Relaxed structures: SrAl2P2

In SrAl2P2, every Al atom was replaced by Ga or Tl. Each began in the structure of SrAl2P2, and the atoms and the lattice relaxed within its symmetry.

SrAl2P2 (P63/mmc), relaxed in optPBE-vdW (VASP):
{"group": "P6_3/mmc", "cell": {"a": 3.927, "c": 17.373}, "sites": [["Al", "4f", "1/3", "2/3", 0.1755], ["P", "4f", "1/3", "2/3", 0.6191], ["Sr", "2a", 0, 0, 0]]}

SrAl2P2 (P63/mmc), relaxed in LDA (ABINIT):
{"group": "P6_3/mmc", "cell": {"a": 3.844, "c": 16.984}, "sites": [["Al", "4f", "1/3", "2/3", 0.1747], ["P", "4f", "1/3", "2/3", 0.618], ["Sr", "2a", 0, 0, 0]]}

SrGa2P2 (P63/mmc), relaxed in optPBE-vdW (VASP):
{"group": "P6_3/mmc", "cell": {"a": 3.958, "c": 17.05}, "sites": [["Ga", "4f", "1/3", "2/3", 0.1772], ["P", "4f", "1/3", "2/3", 0.6199], ["Sr", "2a", 0, 0, 0]]}

SrGa2P2 (P63/mmc), relaxed in LDA (ABINIT):
{"group": "P6_3/mmc", "cell": {"a": 3.848, "c": 16.527}, "sites": [["Ga", "4f", "1/3", "2/3", 0.177], ["P", "4f", "1/3", "2/3", 0.6206], ["Sr", "2a", 0, 0, 0]]}

SrTl2P2 (P63/mmc), relaxed in optPBE-vdW (VASP):
{"group": "P6_3/mmc", "cell": {"a": 4.294, "c": 18.212}, "sites": [["P", "4f", "1/3", "2/3", 0.6032], ["Sr", "2a", 0, 0, 0], ["Tl", "4f", "1/3", "2/3", 0.1698]]}

SrTl2P2 (P63/mmc), relaxed in LDA (ABINIT):
{"group": "P6_3/mmc", "cell": {"a": 4.152, "c": 17.504}, "sites": [["P", "4f", "1/3", "2/3", 0.6047], ["Sr", "2a", 0, 0, 0], ["Tl", "4f", "1/3", "2/3", 0.1702]]}

SrGa2P2 (P63/mmc), held on the lattice of SrAl2P2, relaxed in optPBE-vdW (VASP):
{"group": "P6_3/mmc", "cell": {"a": 3.927, "c": 17.373}, "sites": [["Ga", "4f", "1/3", "2/3", 0.1779], ["P", "4f", "1/3", "2/3", 0.6202], ["Sr", "2a", 0, 0, 0]]}

SrGa2P2 (P63/mmc), held on the lattice of SrAl2P2, relaxed in LDA (ABINIT):
{"group": "P6_3/mmc", "cell": {"a": 3.844, "c": 16.983}, "sites": [["Ga", "4f", "1/3", "2/3", 0.1778], ["P", "4f", "1/3", "2/3", 0.621], ["Sr", "2a", 0, 0, 0]]}
